Relaxed structures: amorphous Zr52Cu28Si15Ti5

A learned potential made each cell by melting and quenching, and DFT then relaxed it at 0 K.

A cell of the glass, with its volume free (28 Cu, 15 Si, 5 Ti and 52 Zr atoms), relaxed in r2SCAN:
100
Lattice="12.215 0 0 0 12.215 0 0 0 12.215" pbc="T T T"
Zr 9.771 1.418 0.142
Cu 7.533 6.061 0.149
Zr 3.122 8.557 0.082
Cu 4.654 2.707 0.252
Si 8.987 4.086 0.301
Ti 4.044 5.703 0.597
Cu 2.297 3.573 0.795
Zr 11.576 3.841 1.146
Zr 10.008 8.761 1.363
Zr 6.503 4.237 1.617
Zr 6.287 7.958 1.577
Zr 3.167 0.927 1.695
Zr 4.881 10.636 1.746
Zr 1.078 10.752 1.737
Si 11.499 6.405 1.765
Zr 6.463 0.902 1.935
Cu 0.761 8.176 2.048
Zr 9.847 11.768 2.389
Cu 11.725 1.404 2.517
Si 7.559 10.237 2.516
Zr 9.043 5.823 2.615
Zr 8.824 2.5 2.808
Si 1.324 2.961 2.89
Zr 1.842 5.616 2.896
Si 4.817 5.996 2.957
Zr 4.055 3.418 3.222
Zr 3.226 8.305 3.181
Cu 11.317 9.846 3.391
Si 2.999 11.035 3.735
Cu 6.713 6.925 4.106
Ti 11.619 7.258 4.079
Zr 11.073 3.566 4.276
Zr 1.31 0.785 4.492
Zr 9.041 8.906 4.496
Zr 4.671 0.818 4.688
Zr 5.428 9.683 4.655
Zr 7.665 12.065 4.672
Zr 7.208 4.263 4.76
Ti 10.725 0.168 4.992
Zr 0.837 9.729 5.128
Si 9.634 6.18 5.214
Si 1.596 6.789 5.5
Zr 1.968 3.735 5.595
Zr 4.346 5.979 5.557
Si 9.091 2.185 5.741
Cu 11.983 5.267 5.998
Cu 4.836 3.338 6.101
Cu 3.197 8.538 6.056
Cu 6.803 1.851 6.383
Si 7.347 9.892 6.416
Zr 2.909 11.206 6.58
Zr 7.509 7.076 6.771
Cu 3.271 1.591 6.936
Zr 11.389 7.672 7.011
Cu 0.302 12.189 7.003
Zr 11.401 2.366 7.119
Cu 5.342 8.603 7.21
Cu 6.922 4.152 7.347
Zr 9.024 11.82 7.277
Zr 9.678 4.736 7.449
Cu 9.254 9.102 7.43
Zr 5.671 11.795 7.473
Cu 2.614 6.865 7.72
Cu 1.447 9.267 7.724
Cu 11.389 10.292 7.7
Cu 3.243 3.972 7.91
Zr 5.131 5.741 8.343
Ti 8.463 2.303 8.429
Zr 0.865 4.964 8.615
Zr 1.379 1.891 8.887
Zr 5.247 2.368 8.863
Si 3.413 0.063 9.059
Cu 8.638 7.321 9.152
Zr 7.144 9.692 9.209
Cu 10.922 6.302 9.276
Zr 3.914 9.469 9.262
Si 7.534 0.169 9.592
Zr 10.462 0.29 9.677
Zr 1.019 7.908 9.835
Zr 7.882 4.888 9.861
Zr 0.975 10.964 9.902
Zr 10.305 9.278 10.004
Zr 10.621 3.46 10.209
Cu 3.232 6.598 10.227
Ti 3.344 4.064 10.541
Zr 5.811 7.16 10.645
Cu 2.966 1.533 11.036
Si 0.933 3.529 11.044
Cu 5.663 4.493 11.118
Zr 5.206 12.18 11.107
Zr 7.214 2.2 11.376
Cu 8.102 8.308 11.473
Si 5.684 9.594 11.544
Zr 10.113 6.434 11.653
Cu 2.78 11.246 11.835
Zr 1.042 6.119 12.02
Cu 0.07 8.927 12.014
Zr 8.076 10.994 12.043
Si 11.008 11.047 12.036
Zr 0.476 1.091 12.11

A cell of the glass, with its volume free (28 Cu, 15 Si, 5 Ti and 52 Zr atoms), relaxed in r2SCAN:
100
Lattice="12.2103 0 0 0 12.2103 0 0 0 12.2103" pbc="T T T"
Cu 1.801 7.013 0.055
Zr 8.926 7.404 0.145
Zr 2.311 4.273 0.34
Si 9.396 10.203 0.358
Cu 7.493 2.437 0.584
Zr 11.866 9.058 0.567
Cu 9.024 4.571 0.683
Zr 6.592 9.995 0.666
Cu 4.877 5.348 0.985
Zr 11.75 5.474 1.042
Cu 2.154 9.265 1.133
Si 3.029 1.902 1.46
Cu 0.562 2.161 1.483
Ti 4.027 7.687 1.742
Zr 8.641 0.188 1.859
Si 4.178 10.333 1.935
Zr 1.706 11.718 1.917
Cu 6.848 7.065 2.042
Cu 10.836 10.857 2.33
Zr 5.285 0.758 2.385
Zr 10.231 3.015 2.441
Zr 7.006 4.22 2.412
Cu 2.622 5.75 2.359
Cu 0.989 7.505 2.514
Si 10.804 7.637 2.521
Cu 9.076 6.027 2.654
Zr 8.633 9.155 2.84
Cu 5.721 8.895 3.35
Zr 4.219 3.726 3.46
Cu 4.973 6.27 3.478
Zr 1.069 3.771 3.578
Cu 2.633 9.197 3.612
Zr 11.657 0.724 3.73
Cu 6.945 11.187 3.696
Ti 2.673 1.384 3.958
Zr 12.076 9.45 4.243
Zr 7.803 1.672 4.293
Zr 11.284 5.738 4.363
Si 8.791 4.309 4.497
Zr 4.303 11.006 4.621
Cu 1.564 11.414 4.675
Zr 7.281 6.601 4.801
Zr 2.329 6.639 4.872
Cu 9.821 7.994 4.95
Si 4.93 1.648 5.15
Cu 7.329 9.355 5.248
Zr 9.321 11.247 5.234
Si 1.08 2.194 5.783
Zr 10.641 2.847 5.837
Cu 4.829 5.583 5.808
Zr 4.855 8.294 5.944
Zr 6.841 3.477 6.451
Ti 12.155 7.53 6.619
Zr 1.915 9.475 6.595
Zr 6.379 0.006 6.733
Zr 0.703 4.863 6.726
Zr 11.768 12.173 6.745
Zr 2.865 0.251 6.808
Zr 3.514 3.484 6.842
Zr 9.564 5.646 6.806
Si 8.731 1.287 6.952
Zr 8.87 8.492 7.381
Cu 6.541 9.726 7.496
Cu 11.372 9.725 7.5
Zr 3.106 6.903 7.841
Zr 6.588 6.041 7.923
Zr 1.014 2.296 8.443
Cu 11.009 4.23 8.545
Zr 8.943 11.323 8.451
Zr 3.837 10.002 8.585
Cu 11.172 6.838 8.741
Si 8.622 4.22 8.904
Zr 4.164 1.259 8.978
Ti 1.102 11.527 9.074
Si 5.346 3.849 9.169
Zr 10.444 1.769 9.292
Zr 7.331 1.844 9.515
Cu 8.823 6.712 9.596
Zr 6.302 8.157 9.674
Zr 1.242 8.341 9.721
Si 3.044 3.605 9.829
Zr 6.155 11.324 9.816
Zr 0.85 5.165 10.015
Zr 10.761 9.564 10.069
Zr 4.063 6.058 10.55
Cu 8.228 9.619 10.544
Cu 10.19 4.899 10.797
Si 11.318 7.037 11.048
Zr 7.073 4.967 11.138
Ti 8.735 0.04 11.153
Zr 1.86 1.497 11.232
Zr 3.924 8.995 11.438
Cu 1.351 10.68 11.371
Si 11.877 3.105 11.619
Cu 9.645 2.426 11.835
Zr 4.882 2.694 11.777
Zr 3.877 11.819 11.802
Zr 11.381 0.157 12.072
Si 5.996 7.303 12.146
Si 6.475 0.444 12.164

A cell of the glass, with its volume free (28 Cu, 15 Si, 5 Ti and 52 Zr atoms), relaxed in r2SCAN:
100
Lattice="12.2021 0 0 0 12.2021 0 0 0 12.2021" pbc="T T T"
Si 12.111 7.827 0.005
Zr 4.832 3.083 0.096
Cu 0.652 5.567 0.324
Zr 5.704 6.357 0.59
Zr 4.257 11.861 0.637
Zr 9.671 6.464 0.805
Zr 7.65 3.806 0.891
Zr 10.363 9.657 1.026
Zr 9.694 0.808 1.097
Zr 2.815 7.389 1.188
Ti 5.189 9.082 1.238
Zr 1.435 10.011 1.164
Si 6.783 1.305 1.283
Si 2.69 1.915 1.359
Si 7.65 8.256 1.688
Zr 7.208 11.006 2.12
Cu 11.606 4.816 2.234
Zr 0.07 2.236 2.379
Si 9.722 3.542 2.441
Zr 2.665 4.615 2.386
Cu 11.918 11.673 2.408
Si 5.448 4.494 2.593
Zr 0.21 7.327 2.614
Cu 2.169 0.178 2.78
Cu 7.332 6.26 2.863
Zr 4.932 1.807 3.093
Si 9.747 11.233 3.231
Cu 9.216 8.842 3.367
Zr 4.099 10.412 3.41
Zr 4.729 7.042 3.576
Zr 8.366 1.403 3.692
Cu 2.204 8.669 3.75
Zr 9.918 6.284 3.915
Si 0.518 5.028 4.274
Zr 11.599 9.458 4.339
Zr 6.782 9.003 4.435
Zr 7.429 4.094 4.513
Si 6.208 11.858 4.519
Zr 1.743 2.543 4.654
Cu 1.551 11.017 4.696
Zr 11.396 0.394 5.009
Zr 10.792 3.373 4.996
Zr 4.365 3.941 5.248
Zr 2.507 6.417 5.289
Zr 3.646 0.362 5.482
Cu 7.782 6.653 5.57
Zr 8.686 11.165 5.741
Cu 3.934 9.069 5.836
Cu 9.629 8.417 5.994
Cu 1.527 8.905 6.023
Ti 6.169 1.745 6.091
Ti 8.804 2.193 6.418
Si 9.269 5.017 6.414
Zr 11.65 6.643 6.373
Zr 5.412 6.89 6.627
Cu 1.237 0.335 6.67
Cu 7.532 8.787 7.016
Zr 5.85 10.792 7.011
Ti 0.944 4.52 7.063
Zr 11.705 10.22 7.107
Cu 12.01 2.191 7.174
Ti 2.589 2.433 7.502
Zr 6.907 4.283 7.567
Si 3.607 5.037 7.636
Cu 10.157 0.43 7.683
Si 4.586 0.741 8.036
Zr 2.673 10.787 8.09
Zr 2.021 7.346 8.179
Si 4.424 8.78 8.324
Zr 8.573 6.788 8.439
Cu 10.794 8.155 8.401
Zr 7.503 1.002 8.495
Zr 10.203 3.649 8.584
Zr 8.999 10.343 8.855
Zr 0.162 0.199 9.188
Zr 5.08 3.195 9.263
Cu 6.535 8.63 9.278
Zr 4.892 6.391 9.722
Cu 0.249 2.708 9.831
Zr 2.107 4.457 9.765
Zr 11.585 6.126 9.971
Zr 5.285 11.235 10.031
Zr 0.278 9.439 10.074
Cu 10.133 1.359 10.241
Zr 3.016 1.459 10.339
Cu 8.162 2.964 10.262
Cu 6.774 4.811 10.655
Si 9.128 5.126 10.663
Cu 1.776 7.037 10.845
Cu 9.956 8.351 10.762
Zr 3.661 8.908 10.894
Si 2.275 11.154 10.853
Cu 7.698 7.05 10.989
Cu 10.286 11.218 11.047
Zr 7.655 0.516 11.155
Zr 7.519 9.623 11.546
Zr 10.875 3.506 11.944
Cu 3.293 5.277 11.902
Zr 0.472 0.622 12.118
Cu 1.522 3.315 12.154

A cell of the glass, with its volume free (28 Cu, 15 Si, 5 Ti and 52 Zr atoms), relaxed in r2SCAN:
100
Lattice="12.2214 0 0 0 12.2214 0 0 0 12.2214" pbc="T T T"
Zr 3.805 1.327 0.052
Cu 4.054 4.241 0.088
Zr 0.964 3.053 0.158
Zr 12.042 9.804 0.513
Si 5.15 11.261 0.499
Si 6.118 2.926 0.6
Cu 7.726 8.213 0.741
Si 1.448 12.119 0.738
Zr 11.07 0.897 0.814
Cu 2.115 7.857 0.915
Zr 9.051 5.899 1.13
Zr 6.202 5.637 1.3
Cu 7.164 10.601 1.433
Zr 12.053 6.505 1.498
Cu 8.528 0.728 1.575
Si 9.963 8.455 1.582
Si 10.763 3.835 1.733
Zr 5.082 8.862 2.015
Zr 3.184 5.981 2.318
Cu 1.66 1.467 2.416
Zr 4.052 3.079 2.478
Zr 6.06 0.732 2.552
Zr 8.112 3.201 2.672
Zr 3.495 11.621 2.707
Zr 9.63 10.928 2.822
Zr 0.981 3.851 3.145
Zr 0.443 11.438 3.333
Ti 7.959 8.18 3.384
Zr 2.17 8.795 3.616
Cu 5.451 6.792 3.665
Zr 10.841 1.848 3.771
Si 7.729 5.663 3.777
Si 7.037 10.485 3.756
Si 0.882 6.407 4.025
Zr 11.004 8.481 4.043
Zr 10.434 5.272 4.166
Cu 5.612 4.442 4.311
Cu 3.138 4.107 4.723
Zr 8.224 0.676 4.895
Zr 4.674 1.881 5.09
Cu 5.64 11.623 5.105
Zr 1.474 1.729 5.344
Zr 5.42 8.871 5.388
Cu 10.727 11.626 5.386
Zr 7.916 3.522 5.601
Si 0.559 9.84 5.638
Zr 2.866 11.334 5.564
Cu 0.331 4.473 5.712
Zr 3.599 6.418 5.838
Si 6.337 6.171 5.861
Zr 8.862 7.24 6.21
Zr 8.269 10.184 6.242
Zr 0.079 7.11 6.473
Cu 2.677 8.854 6.514
Zr 10.899 2.604 6.689
Cu 10.784 9.46 6.801
Ti 2.444 4.182 7.149
Cu 10.267 5.151 7.134
Zr 5.303 3.864 7.325
Cu 4.709 10.723 7.254
Zr 6.48 0.55 7.39
Cu 7.755 5.029 7.641
Zr 0.143 11.961 7.576
Ti 9.47 0.253 7.734
Zr 3.445 1.304 7.723
Si 1.014 2.338 8.128
Cu 0.819 9.098 8.086
Cu 2.017 6.802 8.183
Cu 2.534 10.975 8.322
Cu 6.511 9.685 8.36
Zr 6.36 7.064 8.492
Cu 10.612 7.38 8.556
Si 4.022 5.758 8.745
Zr 8.195 2.588 8.872
Zr 0.18 4.966 8.957
Zr 3.733 8.721 9.021
Zr 10.627 9.882 9.425
Cu 7.95 11.18 9.478
Cu 5.376 2.037 9.602
Zr 9.225 5.384 9.7
Cu 8.411 8.418 9.722
Zr 11.187 2.456 9.89
Zr 2.899 3.535 9.917
Zr 4.686 11.671 9.911
Cu 1.055 10.292 10.146
Zr 1.665 0.641 10.327
Si 9.394 0.604 10.429
Ti 6.169 4.31 10.474
Zr 0.882 7.623 10.606
Cu 11.486 11.927 10.68
Si 7.213 6.679 11.138
Zr 6.142 9.302 11.082
Zr 4.213 6.795 11.368
Ti 10.284 7.623 11.373
Zr 6.946 0.657 11.516
Si 11.183 5.005 11.57
Zr 8.872 3.072 11.877
Zr 3.02 9.932 11.988
Zr 9.108 10.508 11.961
Cu 1.847 5.5 12.053

A cell of the glass, with its volume free (28 Cu, 15 Si, 5 Ti and 52 Zr atoms), relaxed in r2SCAN:
100
Lattice="12.2064 0 0 0 12.2064 0 0 0 12.2064" pbc="T T T"
Si 2.199 8.583 0.027
Zr 0.096 6.735 0.205
Zr 4.169 3.31 0.497
Zr 7.355 0.704 0.594
Si 5.3 5.848 0.651
Zr 9.329 7.337 0.882
Zr 10.18 2.025 1.042
Cu 1.677 11.782 1.094
Zr 6.782 9.422 1.227
Zr 7.711 4.31 1.283
Zr 4.346 0.651 1.439
Zr 9.725 10.591 1.368
Si 1.771 4.88 1.592
Zr 1.221 2.163 1.832
Zr 3.867 10.162 1.789
Zr 0.687 9.509 2.137
Cu 11.754 12.127 2.126
Zr 3.362 7.238 2.165
Zr 11.281 4.563 2.329
Cu 6.325 2.092 2.873
Zr 6.696 6.812 2.881
Cu 10.805 8.094 2.934
Cu 6.807 11.568 2.945
Cu 9.392 0.336 3.104
Zr 4.716 4.431 3.063
Cu 0.852 6.572 3.136
Si 9.063 3.105 3.471
Cu 3.625 2.101 3.555
Zr 8.402 9.395 3.734
Ti 5.451 9.102 4.032
Zr 1.701 12.112 3.973
Zr 11.487 1.899 4.149
Zr 1.729 4.003 4.237
Zr 9.428 6.015 4.187
Ti 4.748 11.977 4.395
Zr 2.573 9.357 4.537
Zr 11.035 10.626 4.492
Zr 7.836 1.078 5.027
Zr 7.113 4.414 4.989
Si 5.468 2.257 5.171
Zr 4.336 6.832 5.196
Zr 0.029 7.779 5.262
Cu 11.829 5.013 5.408
Cu 6.665 10.749 5.445
Cu 1.983 6.092 5.773
Si 9.743 8.414 5.807
Ti 2.915 1.776 5.958
Cu 10.288 0.444 6.062
Ti 4.207 4.23 6.067
Zr 7.258 7.48 6.147
Si 3.126 11.485 6.334
Cu 0.243 1.553 6.67
Zr 10.067 3.277 6.663
Ti 0.635 11.019 6.681
Cu 10.334 6.394 6.812
Cu 1.997 8.405 6.992
Zr 4.802 9.349 6.988
Zr 8.669 10.584 6.996
Zr 5.455 0.384 7.309
Zr 1.48 3.878 7.429
Cu 5.925 5.559 7.446
Cu 8.391 5.265 7.504
Cu 0.477 6.503 7.611
Si 8.538 1.135 7.65
Zr 6.8 3.089 7.886
Zr 11.101 8.995 8.112
Si 4.025 2.788 8.202
Zr 3.548 6.541 8.229
Cu 8.76 7.726 8.426
Cu 2.762 10.245 8.392
Cu 6.885 9.532 8.583
Zr 2.083 0.85 8.689
Zr 10.733 12.148 8.669
Si 11.868 2.479 9.002
Cu 6.272 7.285 9.059
Zr 10.955 5.234 9.213
Si 0.689 10.794 9.327
Cu 4.927 10.844 9.39
Cu 1.327 5.332 9.614
Zr 1.282 8.059 9.698
Zr 7.404 12.04 9.667
Zr 9.413 2.524 10.131
Cu 2.922 3.469 10.129
Zr 8.251 5.711 10.191
Zr 5.34 4.813 10.255
Zr 4.98 1.406 10.411
Si 10.419 7.629 10.449
Zr 8.406 9.421 10.767
Zr 4.713 8.402 10.986
Cu 7.027 2.961 11.087
Zr 2.783 11.016 11.069
Zr 0.045 0.632 11.28
Si 9.626 12.111 11.28
Zr 0.449 3.63 11.541
Zr 2.873 5.981 11.511
Zr 11.595 9.847 11.45
Cu 2.522 1.498 11.611
Si 5.513 11.097 11.679
Cu 6.924 7.107 11.94
Si 10.126 4.679 12.015

A cell of the glass, with its volume free (28 Cu, 15 Si, 5 Ti and 52 Zr atoms), relaxed in r2SCAN:
100
Lattice="12.2045 0 0 0 12.2045 0 0 0 12.2045" pbc="T T T"
Zr 10.87 8.975 0.07
Zr 8.27 4.595 0.179
Zr 2.714 10.28 0.418
Zr 7.716 12.15 0.521
Zr 5.381 5.622 0.695
Cu 10.364 6.465 0.916
Cu 0.054 11.277 0.865
Ti 2.855 1.691 0.992
Zr 11.975 1.843 1.072
Si 3.027 4.484 1.33
Cu 8.48 2.256 1.627
Zr 5.753 2.579 1.683
Zr 8.009 7.298 1.721
Cu 8.947 10.132 1.721
Zr 0.374 5.604 1.811
Cu 0.757 9.074 1.781
Cu 10.038 0.248 1.888
Cu 10.341 3.964 1.897
Zr 4.881 11.947 1.882
Zr 3.019 7.189 2.234
Zr 5.798 9.235 2.288
Cu 10.674 8.236 2.63
Zr 1.498 3.112 3.133
Si 5.64 6.699 3.119
Cu 3.215 9.733 3.132
Zr 1.71 11.953 3.124
Zr 7.344 4.555 3.203
Si 3.739 1.584 3.529
Zr 10.781 10.705 3.687
Zr 7.582 11.76 3.743
Zr 4.16 4.485 3.792
Zr 9.989 5.923 3.838
Cu 8.477 9.03 3.795
Zr 9.245 2.196 4.128
Ti 11.804 1.217 4.246
Si 1.596 5.867 4.254
Zr 0.73 8.491 4.269
Zr 5.993 2.282 4.968
Zr 3.87 7.622 5.024
Zr 4.695 11.54 5.004
Zr 11.889 3.905 5.166
Zr 7.342 6.995 5.22
Si 6.117 9.362 5.209
Si 10.271 8.33 5.252
Cu 2.411 10.16 5.387
Si 0.493 11.464 5.648
Zr 2.183 1.553 5.895
Cu 5.741 4.895 5.944
Cu 10.233 12.07 5.953
Zr 8.986 4.429 6.309
Zr 12.088 6.477 6.403
Zr 8.473 10.045 6.392
Zr 2.527 4.703 6.494
Zr 7.639 0.776 6.72
Cu 10.532 2.126 6.658
Cu 4.218 9.386 6.913
Si 4.563 0.931 7.126
Cu 1.99 8.287 7.142
Zr 11.55 9.571 7.345
Cu 4.548 3.223 7.401
Cu 7.044 3.4 7.552
Zr 9.288 7.376 7.746
Ti 6.494 8.484 7.727
Ti 2.417 11.116 7.675
Si 7 5.891 7.801
Zr 4.374 6.449 7.83
Zr 12.106 0.417 8.165
Zr 0.368 3.502 8.234
Cu 10.709 5.204 8.348
Cu 9.53 11.921 8.32
Zr 5.503 11.089 8.52
Cu 6.096 1.629 8.857
Zr 9.416 2.373 9.133
Cu 3.074 4.283 9.111
Zr 1.293 6.49 9.104
Zr 2.798 1.666 9.189
Ti 8.58 5.041 9.608
Zr 3.486 8.788 9.573
Zr 8.742 9.694 9.56
Zr 5.786 4.178 9.813
Cu 11.145 7.708 9.769
Si 7.589 0.075 9.941
Zr 0.683 9.995 10.133
Si 3.252 11.36 10.171
Zr 6.461 7.195 10.309
Si 11.948 2.057 10.447
Si 3.751 6.091 10.493
Zr 10.394 11.967 11.05
Cu 7.474 2.315 11.094
Zr 11.119 4.84 11.067
Si 9.15 7.104 11.072
Cu 1.305 0.397 11.285
Zr 5.055 0.958 11.295
Zr 1.565 3.956 11.342
Zr 5.761 10.235 11.283
Cu 4.076 3.476 11.63
Zr 1.462 7.275 11.838
Cu 9.839 2.385 11.865
Cu 8.018 9.102 12.006
Si 4.272 8.058 12.149
